Relaxed point defects in MgSe5Zn3Cd (R3m)

Each is one defect in a periodic cell, named by the atoms that it adds and removes. Nearby atoms may have rearranged, and its site needn't be the most stable one. Unless it was free, the lattice is the bulk crystal's, which may come from another functional.

Cd in place of one Se atom (Cd8Mg7Se34Zn21, charge -2), relaxed in r2SCAN+rVV10:
70
Lattice="-8.1638 -7.0701 0 2.0409 -10.6051 0 0 -2.3567 16.8186" pbc="T T T"
Mg -6.132 -10.631 0.04
Mg -2.047 -10.637 0.028
Mg -4.101 -7.084 0.006
Mg -2.014 -3.549 0.041
Se -6.138 -17.823 2.277
Se -4.071 -14.137 2.46
Se -4.122 -7.041 2.542
Se -0.096 -7.032 2.489
Se -6.123 -10.592 2.587
Se -2.081 -10.635 2.579
Se -2.021 -3.501 2.59
Zn -6.183 -15.368 3.119
Zn -2.084 -8.259 3.345
Zn -4.087 -4.688 3.337
Zn -4.12 -11.834 3.4
Zn 0.033 -11.727 3.378
Zn -6.17 -8.21 3.383
Zn 0.004 -4.71 3.44
Cd -6.1 -16.194 5.409
Se -2.401 -8.355 5.737
Se -3.809 -4.506 5.742
Se -4.328 -12.073 5.817
Se 0.099 -11.318 5.802
Se -6.185 -7.899 5.803
Se 0.264 -4.78 5.837
Cd -0.039 -2.333 6.615
Cd -1.952 -12.673 6.707
Cd -4.466 -9.647 6.719
Cd -1.897 -5.956 6.708
Cd -3.974 -15.799 7.037
Cd -6.123 -13.892 6.966
Cd -0.114 -8.568 7.037
Se -2.04 -13.025 9.396
Se -4.081 -9.496 9.4
Se -1.989 -5.956 9.416
Se 0.016 -2.391 9.359
Se -3.997 -16.585 9.629
Se -6.096 -12.997 9.556
Se -0.038 -9.539 9.583
Zn -2.007 -3.579 10.13
Zn -6.098 -17.741 10.203
Zn -2.079 -10.708 10.238
Zn -6.122 -10.631 10.196
Zn -3.991 -7.161 10.218
Zn 0.049 -7.157 10.239
Zn -4.068 -14.198 10.265
Se -2.015 -3.562 12.609
Se -6.119 -17.718 12.681
Se -4.048 -14.174 12.727
Se -2.082 -10.655 12.702
Se -6.121 -10.627 12.665
Se -4.025 -7.113 12.686
Se 0.005 -7.134 12.691
Zn -1.981 -15.355 13.428
Zn -0.01 -11.819 13.409
Zn -6.09 -8.27 13.407
Zn 0.011 -4.772 13.38
Zn -6.101 -15.36 13.45
Zn -4.103 -11.826 13.484
Zn -2.022 -8.302 13.476
Se -6.112 -8.259 15.844
Se 0.009 -4.811 15.81
Se -6.12 -15.343 15.902
Se -1.99 -15.331 15.876
Se -4.095 -11.81 15.934
Se -0.033 -11.806 15.856
Se -2.061 -8.262 15.912
Mg -0.003 -2.436 16.608
Mg -4.044 -16.505 16.759
Mg -0.018 -9.447 16.786

Cd in place of one Se atom (Cd8Mg7Se34Zn21, charge -4), relaxed in r2SCAN+rVV10:
70
Lattice="-8.1638 -7.0701 0 2.0409 -10.6051 0 0 -2.3567 16.8186" pbc="T T T"
Mg 0.054 -7.115 0
Mg -2.034 -10.625 0.122
Mg -6.16 -10.539 0.1
Mg -4.014 -7.038 0.072
Mg -1.994 -3.47 0.122
Mg -6.062 -17.316 0.191
Zn -5.973 -15.263 2.095
Se -3.801 -13.971 2.429
Se -0.095 -6.924 2.484
Se -6.159 -10.722 2.627
Se -3.952 -7.133 2.609
Se -2.272 -10.564 2.655
Se -2.126 -3.586 2.665
Cd 1.963 -10.653 2.818
Zn -6.079 -8.273 3.177
Zn -0.175 -11.761 3.27
Zn -1.923 -8.255 3.422
Zn -4.11 -4.82 3.397
Zn -0.076 -4.692 3.433
Zn -4.179 -11.832 3.523
Se -6.074 -15.67 4.588
Se -6.062 -8.201 5.79
Se -4.168 -4.744 5.85
Se -4.328 -12.02 5.947
Se -0.024 -11.704 5.879
Se -1.975 -8.419 5.873
Se 0.134 -4.867 5.869
Cd -4.508 -16.304 6.645
Cd 0.464 -9.173 6.721
Cd -2.057 -5.964 6.727
Cd 0.029 -2.402 6.706
Cd -6.222 -13.818 6.833
Cd -2.051 -12.922 6.839
Cd -4.144 -9.567 6.816
Se -4.082 -16.49 9.423
Se -2.01 -5.888 9.432
Se 0.004 -2.334 9.436
Se -2.062 -12.972 9.529
Se -6.127 -12.919 9.522
Se -4.098 -9.43 9.501
Se -0.041 -9.425 9.507
Zn -6.133 -17.638 10.205
Zn -4.124 -14.157 10.246
Zn -4.074 -7.037 10.17
Zn -2.016 -3.538 10.197
Zn -6.145 -10.604 10.27
Zn -2.047 -10.598 10.259
Zn 0.041 -7.075 10.261
Se -4.045 -7.016 12.637
Se -6.11 -17.659 12.681
Se -4.071 -14.126 12.714
Se -6.123 -10.597 12.729
Se -2.072 -10.571 12.717
Se -0.004 -7.019 12.732
Se -2.007 -3.522 12.662
Zn -0.015 -11.766 13.43
Zn -6.062 -8.224 13.407
Zn -6.123 -15.302 13.467
Zn -2 -15.28 13.468
Zn -4.079 -11.775 13.529
Zn -2.043 -8.208 13.5
Zn 0.008 -4.673 13.605
Se -0.063 -11.803 15.833
Se -5.993 -8.238 15.801
Se -1.998 -15.302 15.891
Se -6.113 -15.247 15.893
Se -1.988 -8.184 15.923
Se -4.074 -11.775 15.969
Se 0.007 -4.52 16.034
Mg -4.078 -16.514 16.774

Cd in place of one Se atom (Cd8Mg7Se34Zn21, charge +1, atomic moments summing to 0.5 μB), relaxed in r2SCAN+rVV10:
70
Lattice="-8.1638 -7.0701 0 2.0409 -10.6051 0 0 -2.3567 16.8186" pbc="T T T"
Mg -2.03 -3.522 0
Se -6.134 -17.735 2.419
Se -4.016 -14.1 2.449
Se -6.12 -10.602 2.563
Se -2.075 -10.626 2.585
Se -4.055 -7.062 2.561
Se -0.014 -7.072 2.558
Se -2.016 -3.519 2.586
Zn -6.057 -15.29 2.901
Zn -0.024 -11.772 3.346
Zn -6.092 -8.243 3.263
Zn -4.062 -4.716 3.293
Zn -4.108 -11.793 3.399
Zn -2.033 -8.289 3.365
Zn 0.016 -4.708 3.372
Cd -5.94 -16.326 5.326
Se -6.234 -8.106 5.742
Se -3.997 -4.463 5.736
Se -4.353 -12.035 5.818
Se 0.122 -11.463 5.795
Se -2.195 -8.332 5.806
Se 0.138 -4.835 5.794
Cd -6.291 -13.753 6.749
Cd -2.022 -12.637 6.815
Cd -4.28 -9.625 6.807
Cd -2.034 -5.889 6.768
Cd -0.069 -2.451 6.818
Cd 0.011 -8.967 7.054
Cd -5.619 -5.899 7.065
Se -6.145 -13.003 9.379
Se -2.055 -12.97 9.432
Se -4.116 -9.457 9.433
Se -2.044 -5.917 9.425
Se -0.012 -2.389 9.439
Se -4.088 -16.507 9.561
Se -0.044 -9.452 9.601
Zn -4.118 -14.094 10.247
Zn -6.135 -10.664 10.207
Zn -2.056 -3.563 10.21
Zn -6.154 -17.739 10.252
Zn -2.101 -10.652 10.273
Zn -4.041 -7.114 10.252
Zn 0.02 -7.06 10.28
Se 0 -14.142 12.649
Se -6.121 -17.692 12.691
Se -4.08 -14.149 12.684
Se -6.128 -10.634 12.655
Se -2.075 -10.613 12.707
Se -4.073 -7.083 12.681
Se -0.013 -7.075 12.704
Zn -6.123 -15.327 13.44
Zn -2.021 -15.324 13.424
Zn -0.015 -11.792 13.428
Zn -6.108 -8.281 13.414
Zn -0.004 -4.721 13.43
Zn -4.099 -11.807 13.47
Zn -2.043 -8.26 13.47
Se -6.129 -15.327 15.892
Se -2.002 -15.301 15.869
Se -4.088 -11.79 15.916
Se -0.027 -11.777 15.881
Se -6.107 -8.252 15.862
Se -2.053 -8.234 15.918
Se 0.007 -4.742 15.871
Mg -4.047 -16.483 16.696
Mg -0.004 -2.37 16.654
Mg -6.122 -12.972 16.8
Mg -2.05 -12.968 16.815
Mg -4.082 -9.432 16.795
Mg -0.014 -9.424 16.78

Cd in place of one Se atom (Cd8Mg7Se34Zn21, charge +3, atomic moments summing to 0.5 μB), relaxed in r2SCAN+rVV10:
70
Lattice="-8.1638 -7.0701 0 2.0409 -10.6051 0 0 -2.3567 16.8186" pbc="T T T"
Se -4.035 -14.138 2.495
Se -6.158 -10.658 2.501
Se -2.097 -10.571 2.498
Se -4.015 -7.053 2.503
Se -0.022 -7.026 2.5
Se -2.063 -3.576 2.503
Zn -4.103 -11.794 3.277
Zn -1.99 -8.24 3.342
Zn -4.083 -4.743 3.347
Zn -0.04 -4.693 3.361
Zn -6.116 -14.747 3.452
Zn -0.528 -12.07 3.459
Zn -5.587 -8.556 3.458
Cd -6.112 -17.661 4.186
Se -4.071 -11.781 5.708
Se -2.115 -8.222 5.745
Se -4.035 -4.666 5.749
Se -6.127 -15.34 5.782
Se 0.036 -11.744 5.767
Se -6.161 -8.229 5.773
Se 0.009 -4.78 5.757
Cd -3.965 -16.427 6.931
Cd -2.103 -12.968 6.925
Cd -6.079 -12.874 6.931
Cd -4.046 -9.491 6.922
Cd -0.125 -9.338 6.934
Cd -2.048 -5.892 6.913
Cd -0.012 -2.495 6.931
Se -4.083 -16.491 9.501
Se -6.121 -12.971 9.503
Se -2.027 -12.949 9.498
Se -4.109 -9.423 9.496
Se -0.003 -9.433 9.5
Se -2.04 -5.887 9.497
Se -0.002 -2.354 9.5
Zn -6.116 -17.677 10.261
Zn -4.065 -14.134 10.262
Zn -6.133 -10.618 10.279
Zn -2.055 -10.594 10.254
Zn -4.07 -7.062 10.254
Zn -0.007 -7.079 10.253
Zn -2.03 -3.544 10.273
Se -6.123 -17.681 12.691
Se -4.078 -14.137 12.679
Se 0.007 -14.133 12.7
Se -6.134 -10.602 12.704
Se -2.068 -10.594 12.674
Se -4.063 -7.054 12.674
Se 0 -7.093 12.672
Zn -6.11 -15.322 13.409
Zn -2.038 -15.312 13.419
Zn -4.087 -11.792 13.42
Zn -0.034 -11.76 13.397
Zn -2.039 -8.251 13.433
Zn -6.082 -8.227 13.396
Zn 0.002 -4.76 13.403
Se -6.12 -15.305 15.858
Se -2.056 -15.328 15.867
Se -4.07 -11.795 15.868
Se -0.053 -11.741 15.875
Se -2.041 -8.251 15.879
Se -6.058 -8.224 15.872
Se -0.01 -4.786 15.879
Mg 0.004 -2.361 16.129
Mg -4.104 -16.477 16.723
Mg -6.091 -12.96 16.725
Mg -2.049 -12.995 16.724
Mg -4.052 -9.462 16.729
Mg 0.019 -9.386 16.726
Mg -2.085 -5.903 16.728

Cd in place of one Se atom (Cd8Mg7Se34Zn21, charge -1, atomic moments summing to 0.5 μB), relaxed in r2SCAN+rVV10:
70
Lattice="-8.1638 -7.0701 0 2.0409 -10.6051 0 0 -2.3567 16.8186" pbc="T T T"
Mg -6.129 -10.639 0.035
Mg -2.044 -10.637 0.028
Mg -4.093 -7.091 0.019
Mg -2.02 -3.552 0.034
Se -6.118 -17.818 2.272
Se -4.029 -14.122 2.43
Se -0.043 -7.062 2.51
Se -6.116 -10.604 2.594
Se -2.074 -10.636 2.595
Se -4.087 -7.05 2.572
Se -2.011 -3.509 2.598
Zn -6.079 -15.372 3.029
Zn 0.039 -11.731 3.35
Zn -6.148 -8.222 3.344
Zn -4.073 -4.691 3.328
Zn -4.114 -11.837 3.407
Zn -2.045 -8.268 3.359
Zn 0.012 -4.729 3.406
Cd -6.139 -16.206 5.337
Se -4.334 -12.074 5.833
Se 0.134 -11.338 5.789
Se -2.279 -8.36 5.781
Se -6.166 -7.98 5.784
Se 0.179 -4.786 5.819
Se -3.907 -4.455 5.753
Cd -1.991 -5.924 6.72
Cd -0.023 -2.348 6.69
Cd -1.954 -12.617 6.753
Cd -4.375 -9.632 6.751
Cd -6.253 -13.801 6.866
Cd -3.968 -16.021 6.97
Cd -0.051 -8.695 7.14
Se -2.044 -13 9.41
Se -4.096 -9.476 9.416
Se -2.004 -5.939 9.412
Se 0.009 -2.383 9.385
Se -6.107 -12.989 9.496
Se -4.036 -16.536 9.566
Se -0.051 -9.514 9.646
Zn -6.106 -17.735 10.22
Zn -6.127 -10.642 10.206
Zn -4.016 -7.129 10.208
Zn -2.02 -3.571 10.154
Zn -4.088 -14.156 10.266
Zn -2.105 -10.693 10.266
Zn 0.044 -7.114 10.264
Se -2.018 -3.558 12.616
Se -6.115 -17.716 12.686
Se -4.062 -14.168 12.717
Se -6.121 -10.633 12.667
Se -2.088 -10.648 12.715
Se -4.046 -7.097 12.666
Se -0.005 -7.12 12.7
Zn -6.111 -15.357 13.449
Zn -1.992 -15.342 13.422
Zn -0.013 -11.816 13.414
Zn -6.09 -8.277 13.41
Zn 0.01 -4.765 13.395
Zn -4.106 -11.827 13.497
Zn -2.041 -8.291 13.473
Se -6.099 -8.268 15.847
Se 0.01 -4.814 15.824
Se -6.123 -15.346 15.898
Se -1.984 -15.324 15.867
Se -4.094 -11.813 15.945
Se -0.031 -11.804 15.862
Se -2.064 -8.263 15.915
Mg 0 -2.434 16.588
Mg -4.037 -16.503 16.718
Mg -0.017 -9.448 16.785

Cd in place of one Se atom (Cd8Mg7Se34Zn21, charge -3, atomic moments summing to 0.5 μB), relaxed in r2SCAN+rVV10:
70
Lattice="-8.1638 -7.0701 0 2.0409 -10.6051 0 0 -2.3567 16.8186" pbc="T T T"
Mg -6.095 -17.271 0.11
Mg -2.043 -10.615 0.091
Mg -6.167 -10.53 0.075
Mg -4.032 -7.03 0.067
Mg -1.995 -3.453 0.097
Zn -6.058 -15.257 2.11
Se -3.845 -14.003 2.4
Se -0.145 -6.931 2.425
Se -6.104 -10.76 2.615
Se -2.086 -10.605 2.648
Se -4.06 -7.149 2.62
Se -2.098 -3.614 2.658
Cd -6.14 -17.742 2.799
Zn -6.089 -8.424 3.409
Zn -1.973 -8.253 3.403
Zn -4.128 -4.811 3.395
Zn -0.031 -4.726 3.437
Zn -0.098 -11.9 3.492
Zn -4.066 -11.833 3.476
Se -6.12 -15.697 4.568
Se -1.961 -8.414 5.846
Se -4.188 -4.758 5.835
Se -4.303 -12.002 5.894
Se -6.055 -8.197 5.889
Se 0.13 -4.889 5.858
Se 0 -11.72 5.965
Cd -4.549 -16.253 6.669
Cd 0.466 -9.137 6.748
Cd -2.076 -5.968 6.737
Cd -6.187 -13.78 6.833
Cd -2.074 -12.953 6.846
Cd -4.088 -9.581 6.841
Cd 0.054 -2.458 6.77
Se -4.078 -16.48 9.422
Se -2.013 -5.887 9.425
Se -2.061 -12.966 9.518
Se -6.129 -12.91 9.516
Se -4.096 -9.427 9.5
Se -0.039 -9.416 9.502
Se 0.006 -2.325 9.466
Zn -6.125 -17.617 10.208
Zn -4.126 -14.147 10.243
Zn -4.077 -7.032 10.165
Zn -2.02 -3.538 10.193
Zn -6.141 -10.601 10.276
Zn -2.047 -10.594 10.252
Zn 0.038 -7.066 10.261
Se -4.058 -7.009 12.626
Se -6.115 -17.648 12.682
Se -4.074 -14.118 12.709
Se -6.12 -10.59 12.733
Se -2.076 -10.566 12.708
Se -0.008 -7.014 12.731
Se -2.006 -3.516 12.653
Zn -2 -15.273 13.439
Zn -0.019 -11.762 13.4
Zn -6.07 -8.216 13.395
Zn -6.125 -15.292 13.461
Zn -4.078 -11.772 13.525
Zn -2.056 -8.198 13.471
Zn 0.008 -4.666 13.593
Se -0.093 -11.771 15.81
Se -6.002 -8.211 15.8
Se -1.983 -15.279 15.868
Se -6.122 -15.243 15.896
Se -2.034 -8.154 15.901
Se -4.081 -11.763 15.976
Se 0.003 -4.497 16.034
Mg -4.051 -16.474 16.731
Mg 0.001 -9.428 16.751

Zn in place of one Se atom (Cd7Mg7Se34Zn22, charge +2), relaxed in r2SCAN+rVV10:
70
Lattice="-8.1638 -7.0701 0 2.0409 -10.6051 0 0 -2.3567 16.8186" pbc="T T T"
Se -6.154 -17.697 2.522
Se -4.071 -14.112 2.522
Se -6.13 -10.56 2.533
Se -4.098 -7.039 2.538
Se -2.102 -10.639 2.562
Se -0.045 -7.049 2.631
Se -2.087 -3.477 2.572
Zn -6.077 -15.343 2.803
Zn -6.112 -8.216 3.296
Zn -4.084 -4.722 3.341
Zn -0.023 -4.517 3.341
Zn -4.146 -11.771 3.375
Zn -0.048 -11.743 3.385
Zn -2.216 -8.348 3.365
Zn 0.229 -7.257 5.092
Se -6.158 -8.2 5.741
Se -4.254 -11.958 5.802
Se 0.118 -11.551 5.811
Se -1.981 -8.354 5.812
Se 0.046 -4.798 5.779
Se -4.137 -4.537 5.767
Cd -2.178 -5.886 6.838
Cd -3.907 -16.536 6.948
Cd -6.079 -13.583 6.851
Cd -1.972 -12.716 6.856
Cd -4.215 -9.58 6.856
Cd 0.592 -9.16 6.878
Cd -0.014 -2.357 6.892
Se -6.107 -12.989 9.421
Se 0.041 -9.425 9.435
Se -4.093 -16.498 9.513
Se -2.025 -12.967 9.458
Se -4.055 -9.427 9.45
Se -2.019 -5.909 9.453
Se 0.014 -2.382 9.482
Zn -6.086 -10.621 10.215
Zn -2.008 -10.622 10.219
Zn -2.036 -3.56 10.244
Zn -6.138 -17.707 10.279
Zn -4.07 -14.116 10.263
Zn -4.044 -7.075 10.253
Zn 0.04 -7.091 10.265
Se -6.113 -17.687 12.705
Se -4.068 -14.141 12.691
Se -6.109 -10.628 12.653
Se -2.02 -10.596 12.664
Se -4.077 -7.08 12.684
Se 0.008 -7.076 12.691
Se -2.033 -3.543 12.677
Zn -6.107 -15.325 13.442
Zn -2.023 -15.329 13.433
Zn -4.056 -11.78 13.427
Zn 0.006 -11.797 13.44
Zn -6.108 -8.282 13.426
Zn -2.03 -8.252 13.445
Zn 0.014 -4.718 13.427
Se -6.11 -15.32 15.909
Se -2.021 -15.312 15.882
Se -4.074 -11.778 15.88
Se -0.01 -11.797 15.909
Se -6.124 -8.255 15.882
Se -2.05 -8.228 15.914
Se 0.007 -4.73 15.877
Mg -4.047 -16.499 16.733
Mg -0.004 -9.427 16.675
Mg 0.006 -2.382 16.731
Mg -6.111 -12.95 16.76
Mg -2.061 -12.97 16.786
Mg -4.085 -9.432 16.762
Mg -2.032 -5.867 16.794

Zn in place of one Se atom (Cd7Mg7Se34Zn22, charge +4), relaxed in r2SCAN+rVV10:
70
Lattice="-8.1638 -7.0701 0 2.0409 -10.6051 0 0 -2.3567 16.8186" pbc="T T T"
Se -4.033 -14.137 2.455
Se -6.168 -10.656 2.472
Se -2.105 -10.555 2.468
Se -4.016 -7.057 2.468
Se -0.041 -7.009 2.457
Se -2.087 -3.574 2.467
Zn -4.107 -11.793 3.195
Zn -1.986 -8.228 3.3
Zn -4.097 -4.758 3.297
Zn -0.066 -4.674 3.301
Zn -6.128 -14.62 3.417
Zn -0.634 -12.119 3.449
Zn -5.506 -8.604 3.435
Zn -6.12 -17.691 5.359
Se -6.133 -15.356 5.717
Se -4.076 -11.812 5.66
Se 0.017 -11.775 5.743
Se -6.145 -8.263 5.74
Se -2.209 -8.22 5.706
Se 0.024 -4.885 5.701
Se -3.973 -4.624 5.702
Cd -3.837 -16.39 6.935
Cd -0.242 -9.274 6.937
Cd -2.051 -5.913 6.923
Cd -0.022 -2.663 6.947
Cd -2.195 -13.01 6.999
Cd -6.06 -12.824 6.983
Cd -3.996 -9.594 6.987
Se -4.084 -16.479 9.476
Se -6.121 -12.975 9.521
Se -2.022 -12.936 9.529
Se -4.109 -9.418 9.518
Se -0.001 -9.429 9.474
Se -2.039 -5.879 9.487
Se 0.004 -2.352 9.482
Zn -6.114 -17.671 10.236
Zn -4.073 -7.043 10.247
Zn -4.057 -14.132 10.28
Zn -6.137 -10.618 10.289
Zn -2.046 -10.572 10.274
Zn -0.019 -7.081 10.254
Zn -2.016 -3.54 10.277
Se -6.116 -17.678 12.659
Se -4.071 -14.137 12.679
Se 0.022 -14.123 12.691
Se -6.134 -10.602 12.7
Se -2.063 -10.585 12.676
Se 0.003 -7.095 12.659
Se -4.058 -7.043 12.655
Zn -6.105 -15.323 13.387
Zn -2.021 -15.303 13.402
Zn -4.084 -11.79 13.407
Zn -0.029 -11.746 13.384
Zn -6.07 -8.22 13.372
Zn -2.039 -8.24 13.418
Zn 0.006 -4.772 13.397
Se -6.119 -15.289 15.831
Se -2.055 -15.318 15.844
Se -6.044 -8.209 15.841
Se -4.056 -11.788 15.851
Se -0.046 -11.725 15.857
Se -2.041 -8.238 15.858
Se -0.004 -4.788 15.867
Mg 0.014 -2.355 15.961
Mg -4.106 -16.465 16.671
Mg -2.034 -12.988 16.683
Mg -6.078 -12.948 16.686
Mg -4.048 -9.455 16.684
Mg 0.021 -9.368 16.674
Mg -2.086 -5.891 16.686

Zn in place of one Se atom (Cd7Mg7Se34Zn22, charge -2), relaxed in r2SCAN+rVV10:
70
Lattice="-8.1638 -7.0701 0 2.0409 -10.6051 0 0 -2.3567 16.8186" pbc="T T T"
Mg -6.132 -10.607 0.035
Mg -2.053 -10.608 0.041
Mg -4.079 -7.056 0.042
Mg -2.046 -3.522 0.039
Se -0.483 -6.842 2.389
Se -6.143 -17.733 2.508
Se -4.026 -14.133 2.497
Se -6.151 -10.656 2.588
Se -2.137 -10.568 2.6
Se -4.267 -7.017 2.59
Se -2.103 -3.376 2.598
Zn -4.11 -11.866 3.41
Zn -0.031 -11.638 3.42
Zn -6.227 -8.32 3.418
Zn -2.29 -8.211 3.406
Zn -4.072 -4.641 3.416
Zn -0.127 -4.594 3.381
Zn -5.445 -15.724 3.997
Zn 0.694 -7.462 4.509
Se -4.26 -12.062 5.843
Se -1.97 -8.438 5.809
Se -6.013 -8.184 5.832
Se 0.096 -4.784 5.8
Se -4.033 -4.652 5.845
Se 0.124 -11.461 5.852
Cd -4.507 -16.182 6.436
Cd -2.03 -6.008 6.748
Cd 0.047 -2.358 6.73
Cd -6.137 -13.715 6.841
Cd -1.913 -12.816 6.765
Cd -4.102 -9.632 6.793
Cd 0.675 -9.004 6.829
Se -4.064 -16.501 9.321
Se -2.038 -12.968 9.44
Se -2.007 -5.903 9.433
Se 0.02 -2.337 9.425
Se -6.112 -12.941 9.495
Se -4.07 -9.44 9.459
Se -0.007 -9.447 9.486
Zn -4.094 -7.039 10.139
Zn -6.078 -17.631 10.187
Zn -4.094 -14.196 10.18
Zn -6.116 -10.606 10.215
Zn -2.024 -10.623 10.223
Zn 0.043 -7.099 10.222
Zn -2.01 -3.537 10.163
Se -4.093 -7.05 12.622
Se -2.031 -3.532 12.641
Se -6.114 -17.67 12.671
Se -4.074 -14.141 12.665
Se -6.122 -10.594 12.689
Se -2.054 -10.608 12.693
Se -0.006 -7.07 12.686
Zn -6.115 -15.319 13.445
Zn -2.027 -15.315 13.427
Zn 0.008 -11.783 13.431
Zn -6.109 -8.235 13.438
Zn -2.069 -8.231 13.411
Zn 0.004 -4.717 13.443
Zn -4.086 -11.793 13.464
Se -6.12 -15.317 15.9
Se -2.026 -15.301 15.877
Se -4.091 -11.777 15.927
Se -0.011 -11.794 15.891
Se -6.116 -8.248 15.882
Se -2.081 -8.215 15.852
Se -0.003 -4.725 15.892
Mg -0.032 -9.415 16.743
Mg -4.058 -16.497 16.799
Mg -8.154 -9.431 16.805

Zn in place of one Se atom (Cd7Mg7Se34Zn22, charge -4), relaxed in r2SCAN+rVV10:
70
Lattice="-8.1638 -7.0701 0 2.0409 -10.6051 0 0 -2.3567 16.8186" pbc="T T T"
Mg 0.033 -7.137 0.005
Mg -6.162 -10.574 0.1
Mg -2.05 -10.635 0.104
Mg -4.045 -7.05 0.067
Mg -2.005 -3.509 0.116
Mg -6.091 -17.416 0.353
Zn -5.991 -15.291 2.121
Se -3.838 -13.959 2.436
Se -0.083 -6.896 2.49
Se -6.141 -10.645 2.629
Se -2.211 -10.544 2.641
Se -3.972 -7.089 2.603
Se -2.095 -3.517 2.658
Zn -6.165 -17.581 2.891
Zn -6.19 -8.154 3.126
Zn -0.009 -11.643 3.187
Zn -1.935 -8.222 3.404
Zn -4.084 -4.761 3.381
Zn -0.048 -4.65 3.423
Zn -4.15 -11.782 3.493
Se -6.083 -15.785 4.581
Se -6.059 -8.19 5.776
Se -4.151 -4.724 5.838
Se -4.322 -12.02 5.92
Se -0.003 -11.69 5.85
Se -1.983 -8.409 5.86
Se 0.152 -4.86 5.861
Cd -4.479 -16.296 6.651
Cd 0.442 -9.172 6.728
Cd -2.045 -5.951 6.716
Cd 0.038 -2.391 6.701
Cd -6.208 -13.832 6.829
Cd -2.032 -12.893 6.801
Cd -4.15 -9.57 6.796
Se -4.085 -16.496 9.429
Se -2.016 -5.897 9.43
Se 0.003 -2.344 9.435
Se -2.057 -12.973 9.504
Se -6.128 -12.921 9.523
Se -4.095 -9.439 9.489
Se -0.037 -9.429 9.51
Zn -6.133 -17.653 10.215
Zn -4.119 -14.154 10.239
Zn -4.079 -7.05 10.174
Zn -2.021 -3.545 10.196
Zn -6.143 -10.606 10.27
Zn -2.045 -10.609 10.259
Zn 0.038 -7.075 10.262
Se -4.062 -7.044 12.645
Se -6.123 -17.672 12.691
Se -4.07 -14.139 12.71
Se -6.132 -10.607 12.731
Se -2.063 -10.59 12.721
Se -0.006 -7.026 12.735
Se -2.015 -3.54 12.664
Zn -6.082 -8.241 13.442
Zn -6.124 -15.313 13.469
Zn -2.005 -15.308 13.469
Zn -4.084 -11.785 13.518
Zn -0.014 -11.794 13.466
Zn -2.045 -8.223 13.492
Zn 0.001 -4.679 13.618
Se -6.064 -8.28 15.842
Se -6.124 -15.28 15.899
Se -2.009 -15.327 15.892
Se -0.039 -11.839 15.872
Se -2.009 -8.217 15.915
Se -4.089 -11.789 15.958
Se -0.002 -4.559 16.05
Mg -4.083 -16.539 16.777

Zn in place of one Se atom (Cd7Mg7Se34Zn22, charge +3, atomic moments summing to 0.5 μB), relaxed in r2SCAN+rVV10:
70
Lattice="-8.1638 -7.0701 0 2.0409 -10.6051 0 0 -2.3567 16.8186" pbc="T T T"
Se -4.042 -14.141 2.487
Se -6.159 -10.646 2.496
Se -2.087 -10.579 2.497
Se -4.035 -7.05 2.499
Se -0.027 -7.043 2.492
Se -2.055 -3.568 2.498
Zn -4.105 -11.792 3.262
Zn -2.008 -8.244 3.328
Zn -4.082 -4.733 3.33
Zn -0.035 -4.705 3.333
Zn -6.119 -14.782 3.436
Zn -0.457 -12.035 3.436
Zn -5.668 -8.509 3.431
Zn -6.119 -17.668 4.542
Se -4.081 -11.804 5.701
Se -2.155 -8.235 5.736
Se 0.022 -4.82 5.737
Se -4.012 -4.644 5.737
Se -6.137 -15.4 5.754
Se 0.081 -11.737 5.754
Se -6.196 -8.207 5.757
Cd -3.932 -16.407 6.926
Cd -6.076 -12.922 6.927
Cd -2.089 -12.949 6.924
Cd -4.083 -9.515 6.916
Cd -0.167 -9.334 6.933
Cd -2.046 -5.906 6.901
Cd 0 -2.548 6.93
Se -4.081 -16.486 9.492
Se -6.121 -12.974 9.498
Se -2.025 -12.946 9.495
Se -4.11 -9.423 9.489
Se -0.004 -9.431 9.494
Se -2.037 -5.885 9.485
Se 0.001 -2.357 9.495
Zn -6.114 -17.674 10.245
Zn -4.067 -7.059 10.242
Zn -4.063 -14.131 10.262
Zn -6.13 -10.621 10.277
Zn -2.056 -10.591 10.253
Zn -0.009 -7.077 10.251
Zn -2.029 -3.544 10.268
Se -6.12 -17.675 12.676
Se -4.075 -14.133 12.678
Se 0.009 -14.128 12.693
Se -6.131 -10.604 12.7
Se -2.067 -10.587 12.671
Se 0.001 -7.09 12.668
Se -4.06 -7.05 12.662
Zn -6.108 -15.319 13.404
Zn -2.034 -15.308 13.414
Zn -4.083 -11.788 13.422
Zn -0.029 -11.754 13.386
Zn -6.081 -8.224 13.377
Zn -2.037 -8.245 13.43
Zn 0.002 -4.758 13.398
Se -6.119 -15.301 15.852
Se -2.053 -15.322 15.861
Se -4.068 -11.789 15.869
Se -0.05 -11.738 15.863
Se -6.056 -8.217 15.852
Se -2.04 -8.245 15.875
Se -0.007 -4.777 15.873
Mg 0.006 -2.352 16.14
Mg -4.101 -16.473 16.715
Mg -6.09 -12.956 16.722
Mg -2.044 -12.989 16.722
Mg -4.054 -9.453 16.725
Mg 0.018 -9.384 16.72
Mg -2.08 -5.896 16.725
